Relaxed structures from a DFT study of Al substituting for Si at the Σ9 (221)[1-10] symmetric tilt grain boundary in fluorite CoSi2

They can include metastable forms and reference structures, such as a clean host or a free molecule. Learned potentials proposed many of the starting structures, and made any amorphous part.

A slab (AlCo84Si167), relaxed in r2SCAN with the first 42 atoms held:
252
Lattice="11.276 0 0 0 11.276 0 0 0 37.57" pbc="T T F"
Si 0.838 6.887 16.794
Si 4.597 6.887 16.794
Si 8.356 6.887 16.794
Si 2.748 1.218 16.913
Si 6.507 1.218 16.913
Si 10.266 1.218 16.913
Co 0.875 2.453 17.428
Co 4.633 2.453 17.428
Co 8.392 2.453 17.428
Si 2.754 3.601 17.701
Si 6.513 3.601 17.701
Si 10.271 3.601 17.701
Si 0.875 9.292 17.97
Si 4.634 9.292 17.97
Si 8.392 9.292 17.97
Co 2.731 10.625 18.199
Co 6.49 10.625 18.199
Co 10.249 10.625 18.199
Si 0.838 0.519 18.541
Si 4.596 0.519 18.541
Si 8.355 0.519 18.541
Si 1.045 6.157 19.025
Si 4.804 6.157 19.025
Si 8.562 6.157 19.025
Co 2.91 4.987 19.367
Co 6.669 4.987 19.367
Co 10.427 4.987 19.367
Si 1.008 3.654 19.596
Si 4.766 3.654 19.596
Si 8.525 3.654 19.596
Si 2.888 9.239 19.865
Si 6.646 9.239 19.865
Si 10.405 9.239 19.865
Co 1.008 8.091 20.138
Co 4.767 8.091 20.138
Co 8.525 8.091 20.138
Si 2.893 6.856 20.653
Si 6.652 6.856 20.653
Si 10.41 6.856 20.653
Si 1.044 1.249 20.772
Si 4.803 1.249 20.772
Si 8.562 1.249 20.772
Si 2.747 5.023 6.491
Si 6.505 5.023 6.491
Si 10.264 5.023 6.491
Co 0.867 6.327 6.804
Co 4.625 6.327 6.804
Co 8.384 6.327 6.804
Si 2.747 7.514 7.316
Si 6.505 7.514 7.316
Si 10.264 7.515 7.316
Si 0.867 1.931 7.373
Si 4.625 1.931 7.373
Si 8.384 1.931 7.373
Co 2.745 3.149 7.702
Co 6.504 3.149 7.702
Co 10.262 3.149 7.702
Si 0.866 4.425 8.098
Si 4.624 4.425 8.098
Si 8.383 4.425 8.098
Si 2.745 10.044 8.156
Si 6.504 10.044 8.156
Si 10.262 10.044 8.155
Co 0.865 11.247 8.527
Co 4.624 11.247 8.527
Co 8.383 11.247 8.527
Si 2.745 1.25 8.993
Si 6.503 1.25 8.993
Si 10.262 1.25 8.993
Si 0.868 6.908 9.007
Si 4.626 6.908 9.007
Si 8.385 6.908 9.007
Co 2.747 8.147 9.488
Co 6.506 8.147 9.488
Co 10.264 8.147 9.488
Si 2.745 3.777 9.895
Si 6.503 3.777 9.895
Si 10.262 3.777 9.895
Si 0.866 9.398 9.897
Si 4.625 9.398 9.897
Si 8.383 9.398 9.897
Co 0.865 5.03 10.33
Co 4.623 5.03 10.33
Co 8.382 5.03 10.33
Si 0.863 0.619 10.741
Si 4.622 0.619 10.741
Si 8.38 0.619 10.741
Si 2.743 6.263 10.803
Si 6.502 6.263 10.803
Si 10.26 6.263 10.803
Co 2.741 1.879 11.198
Co 6.5 1.879 11.198
Co 10.258 1.879 11.198
Si 0.861 3.136 11.652
Si 4.619 3.137 11.652
Si 8.378 3.137 11.652
Si 2.74 8.769 11.698
Si 6.499 8.769 11.698
Si 10.257 8.769 11.698
Co 0.861 10.028 12.105
Co 4.62 10.028 12.105
Co 8.378 10.028 12.105
Si 2.74 0.001 12.517
Si 6.499 0.001 12.517
Si 10.258 0.001 12.517
Si 0.86 5.641 12.554
Si 4.618 5.641 12.554
Si 8.377 5.641 12.554
Co 2.738 6.886 13.026
Co 6.497 6.886 13.026
Co 10.255 6.886 13.026
Si 2.737 2.519 13.41
Si 6.496 2.519 13.41
Si 10.255 2.519 13.41
Si 0.857 8.155 13.44
Si 4.615 8.155 13.44
Si 8.374 8.155 13.44
Co 0.856 3.772 13.886
Co 4.615 3.772 13.886
Co 8.373 3.771 13.886
Si 0.859 10.637 14.316
Si 4.617 10.637 14.316
Si 8.376 10.637 14.316
Si 2.734 5.017 14.365
Si 6.492 5.017 14.365
Si 10.251 5.017 14.365
Co 2.738 0.626 14.717
Co 6.496 0.627 14.717
Co 10.255 0.627 14.717
Si 0.858 1.861 15.167
Si 4.616 1.86 15.167
Si 8.375 1.861 15.167
Si 2.726 7.503 15.215
Si 6.485 7.503 15.215
Si 10.244 7.503 15.214
Co 0.851 8.763 15.687
Co 4.61 8.763 15.687
Co 8.369 8.763 15.687
Si 2.732 10.015 16.049
Si 6.491 10.015 16.049
Si 10.249 10.015 16.049
Si 0.854 4.34 16.06
Si 4.613 4.34 16.06
Si 8.372 4.34 16.06
Co 2.722 5.629 16.668
Co 6.481 5.629 16.668
Co 10.239 5.629 16.668
Co 2.921 11.267 20.899
Co 6.68 11.267 20.898
Co 10.439 11.267 20.898
Si 2.91 4.378 21.517
Si 6.668 4.379 21.517
Si 10.427 4.378 21.517
Si 1.031 9.977 21.504
Si 4.791 9.977 21.507
Si 8.548 9.977 21.507
Co 1.033 3.125 21.879
Co 4.792 3.125 21.878
Co 8.55 3.125 21.878
Si 2.919 1.867 22.35
Si 6.677 1.865 22.35
Si 10.434 1.867 22.349
Si 1.027 7.497 22.398
Si 4.785 7.499 22.4
Si 8.545 7.499 22.4
Co 2.907 6.264 22.849
Co 6.666 6.266 22.849
Co 10.425 6.264 22.849
Si 4.789 5 23.249
Si 8.547 5 23.249
Si 2.915 10.654 23.2
Si 6.673 10.654 23.202
Si 10.43 10.654 23.2
Si 1.03 4.999 23.251
Co 1.036 9.408 23.676
Co 4.794 9.409 23.683
Co 8.553 9.409 23.682
Si 1.038 2.518 24.126
Si 4.798 2.518 24.125
Si 8.553 2.518 24.124
Si 2.914 8.156 24.158
Si 6.673 8.157 24.158
Si 10.432 8.156 24.158
Co 6.676 1.248 24.537
Co 2.92 1.251 24.537
Co 10.432 1.251 24.536
Si 1.038 0.011 24.986
Si 4.797 0.004 25.014
Si 8.555 0.004 25.014
Si 6.676 5.641 25.049
Si 2.916 5.639 25.05
Si 10.435 5.639 25.05
Co 1.039 4.389 25.463
Co 4.797 4.391 25.459
Co 8.556 4.391 25.459
Si 2.92 3.131 25.871
Si 6.677 3.132 25.863
Si 10.435 3.131 25.87
Si 1.039 8.769 25.913
Si 4.796 8.776 25.918
Si 8.558 8.776 25.918
Co 2.921 7.516 26.371
Co 6.678 7.519 26.372
Co 10.436 7.516 26.371
Si 2.927 0.627 26.764
Si 6.68 0.626 26.76
Si 10.433 0.626 26.763
Si 1.041 6.258 26.826
Si 4.799 6.257 26.825
Si 8.559 6.257 26.824
Co 1.043 10.683 27.183
Co 4.806 10.671 27.24
Co 8.557 10.67 27.239
Si 1.044 3.755 27.671
Si 4.803 3.757 27.664
Si 8.562 3.757 27.664
Si 2.923 9.415 27.685
Si 6.682 9.415 27.675
Si 10.442 9.415 27.685
Co 2.927 2.507 28.083
Co 6.684 2.509 28.07
Co 10.44 2.506 28.081
Si 1.046 1.27 28.574
Si 4.807 1.27 28.564
Si 8.561 1.27 28.564
Si 2.928 6.886 28.576
Si 6.682 6.884 28.575
Si 10.436 6.885 28.576
Co 1.043 5.611 29.038
Co 4.806 5.601 29.039
Co 8.557 5.601 29.038
Si 2.923 4.409 29.403
Si 6.682 4.402 29.416
Si 10.441 4.407 29.404
Al 1.045 10.073 29.499
Si 4.807 10.068 29.472
Si 8.558 10.068 29.471
Co 2.972 8.76 29.892
Co 6.682 8.789 29.871
Co 10.392 8.76 29.892
Si 6.684 1.895 30.25
Si 4.829 7.545 30.205
Si 8.537 7.545 30.204
Si 1.044 7.563 30.188
Si 2.927 1.888 30.261
Si 10.44 1.889 30.26
Co 4.811 0.698 30.769
Co 8.556 0.698 30.769
Co 1.045 0.764 30.825
Si 2.948 10.676 31.089
Si 6.684 10.669 31.078
Si 10.42 10.675 31.089

A slab (AlCo84Si167), relaxed in r2SCAN with the first 42 atoms held:
252
Lattice="11.276 0 0 0 11.276 0 0 0 37.57" pbc="T T F"
Si 0.838 6.887 16.794
Si 4.597 6.887 16.794
Si 8.356 6.887 16.794
Si 2.748 1.218 16.913
Si 6.507 1.218 16.913
Si 10.266 1.218 16.913
Co 0.875 2.453 17.428
Co 4.633 2.453 17.428
Co 8.392 2.453 17.428
Si 2.754 3.601 17.701
Si 6.513 3.601 17.701
Si 10.271 3.601 17.701
Si 0.875 9.292 17.97
Si 4.634 9.292 17.97
Si 8.392 9.292 17.97
Co 2.731 10.625 18.199
Co 6.49 10.625 18.199
Co 10.249 10.625 18.199
Si 0.838 0.519 18.541
Si 4.596 0.519 18.541
Si 8.355 0.519 18.541
Si 1.045 6.157 19.025
Si 4.804 6.157 19.025
Si 8.562 6.157 19.025
Co 2.91 4.987 19.367
Co 6.669 4.987 19.367
Co 10.427 4.987 19.367
Si 1.008 3.654 19.596
Si 4.766 3.654 19.596
Si 8.525 3.654 19.596
Si 2.888 9.239 19.865
Si 6.646 9.239 19.865
Si 10.405 9.239 19.865
Co 1.008 8.091 20.138
Co 4.767 8.091 20.138
Co 8.525 8.091 20.138
Si 2.893 6.856 20.653
Si 6.652 6.856 20.653
Si 10.41 6.856 20.653
Si 1.044 1.249 20.772
Si 4.803 1.249 20.772
Si 8.562 1.249 20.772
Si 2.747 5.025 6.49
Si 6.506 5.024 6.49
Si 10.264 5.024 6.49
Co 0.867 6.328 6.803
Co 4.626 6.328 6.803
Co 8.384 6.328 6.803
Si 2.747 7.515 7.316
Si 6.506 7.515 7.316
Si 10.264 7.516 7.316
Si 0.867 1.932 7.373
Si 4.625 1.932 7.373
Si 8.384 1.932 7.373
Co 2.745 3.15 7.7
Co 6.504 3.15 7.7
Co 10.263 3.15 7.7
Si 0.866 4.426 8.097
Si 4.625 4.426 8.097
Si 8.383 4.426 8.097
Si 2.745 10.045 8.155
Si 6.504 10.045 8.155
Si 10.263 10.045 8.155
Co 0.866 11.248 8.526
Co 4.624 11.248 8.526
Co 8.383 11.248 8.526
Si 2.745 1.251 8.992
Si 6.504 1.251 8.992
Si 10.262 1.251 8.992
Si 0.868 6.909 9.007
Si 4.627 6.909 9.007
Si 8.385 6.909 9.007
Co 2.747 8.148 9.487
Co 6.506 8.148 9.487
Co 10.264 8.148 9.487
Si 2.745 3.778 9.893
Si 6.504 3.778 9.893
Si 10.262 3.778 9.893
Si 0.866 9.399 9.897
Si 4.625 9.399 9.897
Si 8.384 9.399 9.897
Co 0.865 5.031 10.329
Co 4.624 5.031 10.329
Co 8.382 5.031 10.329
Si 0.863 0.62 10.74
Si 4.622 0.62 10.74
Si 8.38 0.62 10.74
Si 2.743 6.264 10.802
Si 6.502 6.264 10.802
Si 10.26 6.264 10.802
Co 2.741 1.88 11.197
Co 6.5 1.88 11.197
Co 10.259 1.88 11.197
Si 0.861 3.137 11.651
Si 4.62 3.137 11.651
Si 8.378 3.137 11.651
Si 2.74 8.77 11.697
Si 6.499 8.77 11.697
Si 10.258 8.77 11.697
Co 0.861 10.029 12.105
Co 4.62 10.029 12.105
Co 8.379 10.029 12.105
Si 2.74 0.002 12.517
Si 6.499 0.002 12.517
Si 10.258 0.002 12.517
Si 0.86 5.641 12.553
Si 4.618 5.641 12.553
Si 8.377 5.641 12.553
Co 2.738 6.887 13.025
Co 6.497 6.887 13.025
Co 10.256 6.887 13.025
Si 2.738 2.519 13.41
Si 6.496 2.519 13.41
Si 10.255 2.519 13.409
Si 0.857 8.155 13.439
Si 4.616 8.155 13.439
Si 8.374 8.155 13.439
Co 0.856 3.772 13.885
Co 4.615 3.772 13.885
Co 8.374 3.772 13.885
Si 0.859 10.638 14.316
Si 4.617 10.638 14.316
Si 8.376 10.638 14.316
Si 2.734 5.017 14.364
Si 6.492 5.017 14.365
Si 10.251 5.017 14.364
Co 2.738 0.627 14.717
Co 6.497 0.627 14.717
Co 10.255 0.627 14.717
Si 0.858 1.861 15.167
Si 4.617 1.861 15.167
Si 8.375 1.861 15.167
Si 2.726 7.503 15.214
Si 6.485 7.503 15.214
Si 10.244 7.503 15.214
Co 0.851 8.763 15.686
Co 4.61 8.763 15.686
Co 8.369 8.763 15.686
Si 2.732 10.016 16.049
Si 6.491 10.016 16.049
Si 10.25 10.016 16.049
Si 0.854 4.34 16.059
Si 4.613 4.34 16.059
Si 8.372 4.34 16.059
Co 2.722 5.629 16.666
Co 6.481 5.629 16.667
Co 10.239 5.629 16.667
Co 2.921 11.267 20.902
Co 6.68 11.267 20.898
Co 10.439 11.267 20.898
Si 2.91 4.378 21.517
Si 6.668 4.377 21.517
Si 10.428 4.377 21.517
Si 1.032 9.977 21.507
Si 4.79 9.977 21.507
Si 8.549 9.978 21.505
Co 1.034 3.124 21.88
Co 4.791 3.124 21.881
Co 8.55 3.124 21.879
Si 2.918 1.865 22.357
Si 6.677 1.865 22.352
Si 10.435 1.865 22.352
Si 1.028 7.499 22.4
Si 4.785 7.499 22.4
Si 8.545 7.498 22.399
Co 2.908 6.265 22.849
Co 6.665 6.265 22.848
Co 10.426 6.265 22.848
Si 8.547 4.999 23.248
Si 2.914 10.657 23.205
Si 6.672 10.655 23.201
Si 10.432 10.655 23.201
Si 1.03 4.999 23.253
Si 4.788 4.999 23.253
Co 1.037 9.41 23.681
Co 4.794 9.41 23.682
Co 8.553 9.41 23.678
Si 1.038 2.516 24.127
Si 4.797 2.516 24.127
Si 8.555 2.516 24.126
Si 2.915 8.156 24.158
Si 6.673 8.158 24.153
Si 10.432 8.158 24.152
Co 6.676 1.247 24.54
Co 10.435 1.247 24.54
Co 2.917 1.25 24.55
Si 1.038 0.004 25.016
Si 4.797 0.004 25.016
Si 8.556 0.003 25.013
Si 2.917 5.643 25.049
Si 6.675 5.637 25.047
Si 10.436 5.637 25.047
Co 1.041 4.387 25.463
Co 4.796 4.387 25.464
Co 8.556 4.39 25.457
Si 2.919 3.132 25.874
Si 6.679 3.13 25.867
Si 10.435 3.13 25.867
Si 1.04 8.774 25.914
Si 4.798 8.775 25.915
Si 8.557 8.776 25.911
Co 2.921 7.522 26.374
Co 6.68 7.519 26.363
Co 10.436 7.519 26.363
Si 2.921 0.629 26.782
Si 6.679 0.626 26.766
Si 10.441 0.626 26.766
Si 1.04 6.26 26.818
Si 4.802 6.26 26.818
Si 8.559 6.256 26.822
Co 1.042 10.667 27.238
Co 4.804 10.667 27.239
Co 8.561 10.668 27.238
Si 1.035 3.76 27.672
Si 4.812 3.76 27.672
Si 8.562 3.76 27.665
Si 2.924 9.421 27.679
Si 6.682 9.413 27.67
Si 10.441 9.413 27.67
Co 2.925 2.524 28.082
Co 6.69 2.506 28.075
Co 10.436 2.506 28.075
Si 1.042 1.269 28.582
Si 4.809 1.269 28.583
Si 8.563 1.267 28.567
Si 2.923 6.897 28.578
Si 6.69 6.884 28.565
Si 10.433 6.884 28.564
Co 1.035 5.624 29.03
Co 4.812 5.624 29.031
Co 8.561 5.604 29.038
Si 2.924 4.444 29.359
Si 6.682 4.401 29.407
Si 10.442 4.401 29.408
Si 1.04 10.05 29.465
Si 4.808 10.05 29.466
Si 8.562 10.055 29.459
Co 2.924 8.797 29.875
Co 6.688 8.773 29.86
Co 10.435 8.773 29.86
Si 1.045 7.569 30.195
Si 4.804 7.569 30.195
Si 8.563 7.556 30.199
Si 6.685 1.883 30.254
Si 10.441 1.884 30.254
Al 2.925 1.962 30.371
Co 0.979 0.629 30.785
Co 4.87 0.629 30.786
Co 8.563 0.682 30.774
Si 6.72 10.628 31.084
Si 10.407 10.628 31.084
Si 2.925 10.696 31.077

A slab (AlCo84Si167), relaxed in r2SCAN with the first 42 atoms held:
252
Lattice="11.276 0 0 0 11.276 0 0 0 37.57" pbc="T T F"
Si 0.838 6.887 16.794
Si 4.597 6.887 16.794
Si 8.356 6.887 16.794
Si 2.748 1.218 16.913
Si 6.507 1.218 16.913
Si 10.266 1.218 16.913
Co 0.875 2.453 17.428
Co 4.633 2.453 17.428
Co 8.392 2.453 17.428
Si 2.754 3.601 17.701
Si 6.513 3.601 17.701
Si 10.271 3.601 17.701
Si 0.875 9.292 17.97
Si 4.634 9.292 17.97
Si 8.392 9.292 17.97
Co 2.731 10.625 18.199
Co 6.49 10.625 18.199
Co 10.249 10.625 18.199
Si 0.838 0.519 18.541
Si 4.596 0.519 18.541
Si 8.355 0.519 18.541
Si 1.045 6.157 19.025
Si 4.804 6.157 19.025
Si 8.562 6.157 19.025
Co 2.91 4.987 19.367
Co 6.669 4.987 19.367
Co 10.427 4.987 19.367
Si 1.008 3.654 19.596
Si 4.766 3.654 19.596
Si 8.525 3.654 19.596
Si 2.888 9.239 19.865
Si 6.646 9.239 19.865
Si 10.405 9.239 19.865
Co 1.008 8.091 20.138
Co 4.767 8.091 20.138
Co 8.525 8.091 20.138
Si 2.893 6.856 20.653
Si 6.652 6.856 20.653
Si 10.41 6.856 20.653
Si 1.044 1.249 20.772
Si 4.803 1.249 20.772
Si 8.562 1.249 20.772
Si 2.748 5.024 6.491
Si 6.506 5.024 6.491
Si 10.265 5.024 6.491
Co 0.867 6.328 6.803
Co 4.626 6.328 6.803
Co 8.385 6.328 6.803
Si 2.747 7.515 7.316
Si 6.506 7.515 7.316
Si 10.265 7.515 7.316
Si 0.867 1.932 7.374
Si 4.626 1.932 7.374
Si 8.385 1.932 7.374
Co 2.746 3.15 7.701
Co 6.505 3.15 7.701
Co 10.263 3.15 7.701
Si 0.867 4.425 8.098
Si 4.625 4.425 8.098
Si 8.384 4.425 8.098
Si 2.746 10.045 8.156
Si 6.505 10.045 8.156
Si 10.263 10.045 8.156
Co 0.866 11.248 8.527
Co 4.625 11.248 8.527
Co 8.383 11.248 8.527
Si 2.746 1.25 8.993
Si 6.504 1.25 8.993
Si 10.263 1.25 8.993
Si 0.868 6.908 9.007
Si 4.627 6.908 9.007
Si 8.386 6.908 9.007
Co 2.748 8.147 9.487
Co 6.506 8.147 9.487
Co 10.265 8.147 9.487
Si 2.745 3.777 9.894
Si 6.504 3.777 9.894
Si 10.263 3.777 9.894
Si 0.867 9.398 9.897
Si 4.625 9.398 9.897
Si 8.384 9.398 9.897
Co 0.865 5.031 10.329
Co 4.624 5.031 10.329
Co 8.383 5.031 10.329
Si 0.864 0.62 10.741
Si 4.622 0.62 10.741
Si 8.381 0.62 10.741
Si 2.744 6.264 10.802
Si 6.502 6.264 10.802
Si 10.261 6.264 10.802
Co 2.742 1.88 11.198
Co 6.5 1.88 11.198
Co 10.259 1.88 11.198
Si 0.861 3.137 11.652
Si 4.62 3.137 11.652
Si 8.379 3.137 11.652
Si 2.74 8.77 11.697
Si 6.499 8.77 11.697
Si 10.258 8.77 11.697
Co 0.862 10.028 12.105
Co 4.62 10.028 12.105
Co 8.379 10.028 12.105
Si 2.741 0.001 12.517
Si 6.499 0.001 12.517
Si 10.258 0.001 12.517
Si 0.86 5.641 12.553
Si 4.619 5.641 12.553
Si 8.377 5.641 12.553
Co 2.739 6.886 13.025
Co 6.497 6.886 13.025
Co 10.256 6.886 13.025
Si 2.738 2.519 13.41
Si 6.497 2.519 13.41
Si 10.255 2.519 13.41
Si 0.857 8.155 13.439
Si 4.616 8.155 13.439
Si 8.374 8.155 13.439
Co 0.857 3.772 13.886
Co 4.615 3.772 13.886
Co 8.374 3.772 13.886
Si 0.859 10.637 14.316
Si 4.618 10.637 14.316
Si 8.376 10.637 14.316
Si 2.734 5.017 14.365
Si 6.493 5.017 14.365
Si 10.251 5.017 14.365
Co 2.738 0.627 14.717
Co 6.497 0.627 14.717
Co 10.255 0.627 14.717
Si 0.858 1.861 15.167
Si 4.617 1.861 15.167
Si 8.375 1.861 15.167
Si 2.727 7.503 15.214
Si 6.485 7.503 15.214
Si 10.244 7.503 15.214
Co 0.851 8.763 15.686
Co 4.61 8.763 15.686
Co 8.369 8.763 15.686
Si 2.732 10.016 16.049
Si 6.491 10.016 16.049
Si 10.25 10.016 16.049
Si 0.854 4.34 16.06
Si 4.613 4.34 16.06
Si 8.372 4.34 16.06
Co 2.722 5.629 16.667
Co 6.481 5.629 16.668
Co 10.239 5.629 16.667
Co 2.921 11.267 20.9
Co 6.68 11.267 20.898
Co 10.438 11.266 20.899
Si 2.91 4.378 21.518
Si 6.668 4.377 21.517
Si 10.428 4.378 21.517
Si 1.032 9.977 21.507
Si 4.79 9.977 21.506
Si 8.549 9.976 21.507
Co 1.033 3.125 21.879
Co 4.791 3.124 21.879
Co 8.55 3.125 21.879
Si 2.918 1.865 22.355
Si 6.676 1.865 22.351
Si 10.436 1.865 22.351
Si 1.028 7.499 22.399
Si 4.785 7.499 22.399
Si 8.544 7.498 22.399
Co 6.665 6.265 22.849
Co 10.426 6.265 22.849
Co 2.908 6.265 22.85
Si 8.547 5 23.248
Si 2.914 10.655 23.202
Si 6.672 10.654 23.2
Si 10.432 10.654 23.201
Si 1.03 4.998 23.251
Si 4.788 4.998 23.251
Co 1.036 9.409 23.682
Co 4.794 9.409 23.681
Co 8.553 9.408 23.681
Si 1.038 2.517 24.125
Si 4.795 2.516 24.125
Si 8.555 2.516 24.125
Si 2.915 8.157 24.156
Si 6.673 8.156 24.156
Si 10.432 8.156 24.156
Co 2.917 1.248 24.545
Co 6.676 1.247 24.539
Co 10.434 1.247 24.539
Si 1.038 0.004 25.011
Si 4.797 0.003 25.011
Si 8.555 0.002 25.01
Si 2.917 5.638 25.049
Si 6.674 5.637 25.048
Si 10.435 5.637 25.048
Co 1.041 4.389 25.462
Co 4.795 4.388 25.462
Co 8.556 4.39 25.458
Si 2.918 3.129 25.876
Si 6.677 3.132 25.862
Si 10.436 3.133 25.861
Si 1.039 8.772 25.915
Si 4.797 8.772 25.914
Si 8.556 8.772 25.915
Co 2.919 7.516 26.371
Co 6.677 7.515 26.368
Co 10.438 7.515 26.369
Si 2.921 0.625 26.768
Si 6.68 0.625 26.761
Si 10.437 0.625 26.761
Si 1.04 6.254 26.824
Si 4.8 6.254 26.824
Si 8.558 6.256 26.824
Co 1.04 10.669 27.234
Co 4.804 10.668 27.234
Co 8.56 10.667 27.237
Si 1.045 3.758 27.671
Si 4.8 3.758 27.671
Si 8.56 3.759 27.662
Si 2.923 9.426 27.663
Si 6.68 9.414 27.669
Si 10.441 9.415 27.669
Co 2.924 2.503 28.089
Co 6.683 2.509 28.068
Co 10.44 2.509 28.067
Si 1.045 1.268 28.555
Si 4.803 1.268 28.555
Si 8.563 1.269 28.553
Si 2.922 6.867 28.566
Si 6.682 6.88 28.572
Si 10.438 6.88 28.572
Co 1.043 5.607 29.041
Co 4.801 5.607 29.04
Co 8.56 5.602 29.039
Si 2.923 4.397 29.422
Si 6.68 4.402 29.407
Si 10.441 4.402 29.407
Si 1.04 10.063 29.48
Si 4.805 10.063 29.479
Si 8.561 10.063 29.467
Co 2.923 8.758 29.828
Co 6.691 8.781 29.856
Co 10.43 8.781 29.856
Si 6.714 1.906 30.244
Si 10.41 1.909 30.244
Si 1.04 7.574 30.186
Si 4.807 7.574 30.186
Si 8.561 7.561 30.186
Si 2.924 1.869 30.278
Co 0.985 0.73 30.753
Co 4.861 0.729 30.753
Co 8.562 0.692 30.767
Si 6.686 10.658 31.065
Si 10.438 10.657 31.066
Al 2.924 10.646 31.198
